Relaxed structures: InOBr on Mo0.75W0.25Se2

In the stack, the two sheets are strained by up to about 3% to share a cell.

The stack (Br32In32Mo18O32Se48W6), relaxed in r2SCAN+rVV10:
168
Lattice="13.4127 0 0 3.5953 17.2781 0 0 0 26.7344" pbc="T T F"
Se 3.382 1.918 7.009
Se 6.736 1.921 7.013
Se 10.087 1.918 7.015
Se 13.44 1.921 7.009
Se 1.742 4.802 7.01
Se 5.103 4.8 7.012
Se 8.45 4.801 7.017
Se 11.807 4.801 7.014
Se 3.461 7.681 7.006
Se 6.818 7.678 7.015
Se 10.168 7.68 7.013
Se 13.521 7.678 7.014
Se 5.178 10.56 7.01
Se 8.536 10.562 7.016
Se 11.882 10.559 7.015
Se 15.239 10.562 7.012
Se 3.541 13.438 7.01
Se 6.899 13.438 7.009
Se 10.249 13.438 7.017
Se 13.602 13.438 7.011
Se 5.261 16.321 7.009
Se 8.614 16.319 7.014
Se 11.968 16.32 7.016
Se 15.317 16.32 7.014
Mo 6.703 0.005 8.666
Mo 13.408 0.005 8.659
Mo 1.708 2.875 8.656
Mo 5.072 2.875 8.662
Mo 8.415 2.875 8.666
Mo 11.779 2.875 8.664
Mo 3.433 5.762 8.654
W 6.782 5.757 8.667
Mo 10.138 5.763 8.665
W 13.488 5.758 8.663
Mo 1.798 8.636 8.659
Mo 5.144 8.633 8.657
Mo 8.506 8.636 8.666
Mo 11.85 8.633 8.664
W 3.51 11.516 8.657
Mo 6.865 11.523 8.662
W 10.218 11.517 8.668
Mo 13.572 11.522 8.664
Mo 5.236 14.393 8.654
Mo 8.575 14.394 8.665
Mo 11.941 14.393 8.665
Mo 15.281 14.394 8.662
W 6.946 17.274 8.657
W 13.652 17.275 8.664
Se 3.378 1.916 10.302
Se 6.733 1.924 10.319
Se 10.09 1.916 10.314
Se 13.446 1.923 10.312
Se 1.749 4.802 10.299
Se 5.095 4.8 10.313
Se 8.449 4.803 10.314
Se 11.807 4.798 10.316
Se 3.462 7.679 10.298
Se 6.813 7.679 10.317
Se 10.169 7.679 10.315
Se 13.523 7.677 10.316
Se 5.174 10.557 10.303
Se 8.533 10.564 10.317
Se 11.886 10.557 10.314
Se 15.246 10.563 10.31
Se 3.548 13.44 10.299
Se 6.891 13.438 10.315
Se 10.248 13.44 10.315
Se 13.603 13.436 10.319
Se 5.261 16.319 10.295
Se 8.609 16.321 10.317
Se 11.969 16.319 10.313
Se 15.32 16.319 10.316
Br 7.017 0.168 13.803
Br 12.265 1.248 13.806
Br 4.119 2.333 13.812
Br 9.366 3.409 13.804
Br 1.204 4.485 13.816
Br 6.465 5.571 13.804
Br 11.718 6.65 13.802
Br 3.56 7.729 13.819
Br 8.814 8.807 13.803
Br 14.063 9.887 13.806
Br 5.917 10.972 13.812
Br 11.164 12.048 13.804
Br 3.002 13.124 13.816
Br 8.263 14.21 13.804
Br 13.515 15.289 13.802
Br 5.358 16.368 13.819
In 0.308 0.171 15.768
In 5.566 1.25 15.766
In 10.818 2.33 15.764
In 2.661 3.41 15.77
In 7.915 4.491 15.763
In 13.168 5.57 15.766
In 5.013 6.649 15.768
In 10.266 7.73 15.764
In 2.106 8.81 15.768
In 7.364 9.889 15.766
In 12.615 10.969 15.764
In 4.459 12.049 15.77
In 9.713 13.13 15.763
In 14.966 14.209 15.766
In 6.811 15.288 15.768
In 12.064 16.369 15.764
O 9.643 0.71 16.451
O 1.485 1.79 16.451
O 6.741 2.87 16.452
O 11.995 3.949 16.451
O 3.836 5.03 16.451
O 9.09 6.109 16.451
O 14.345 7.189 16.452
O 6.188 8.27 16.451
O 11.441 9.349 16.451
O 3.282 10.429 16.451
O 8.538 11.509 16.452
O 13.792 12.588 16.451
O 5.634 13.669 16.451
O 10.888 14.749 16.451
O 16.143 15.828 16.452
O 7.986 16.909 16.451
O 7.017 0.17 17.11
O 12.271 1.25 17.11
O 4.112 2.33 17.112
O 9.368 3.41 17.11
O 1.209 4.49 17.112
O 6.464 5.57 17.11
O 11.717 6.65 17.11
O 3.56 7.729 17.113
O 8.814 8.809 17.11
O 14.069 9.889 17.11
O 5.91 10.969 17.112
O 11.166 12.049 17.11
O 3.007 13.129 17.112
O 8.261 14.209 17.11
O 13.515 15.289 17.11
O 5.358 16.368 17.113
In 2.938 0.71 17.797
In 8.192 1.791 17.797
In 13.446 2.87 17.797
In 5.287 3.951 17.797
In 10.543 5.029 17.796
In 2.384 6.11 17.798
In 7.639 7.189 17.797
In 12.892 8.27 17.796
In 4.736 9.349 17.797
In 9.989 10.43 17.797
In 15.244 11.509 17.797
In 7.085 12.59 17.797
In 12.341 13.668 17.796
In 4.182 14.749 17.798
In 9.437 15.828 17.797
In 14.69 16.909 17.796
Br 9.643 0.71 19.75
Br 1.485 1.79 19.75
Br 6.739 2.87 19.749
Br 9.091 6.109 19.749
Br 14.344 7.19 19.75
Br 11.441 9.349 19.75
Br 3.283 10.429 19.75
Br 8.536 11.509 19.749
Br 10.888 14.748 19.749
Br 16.141 15.829 19.75
Br 11.995 3.949 19.75
Br 3.836 5.029 19.75
Br 6.187 8.269 19.75
Br 13.792 12.588 19.75
Br 5.634 13.668 19.75
Br 7.985 16.908 19.75
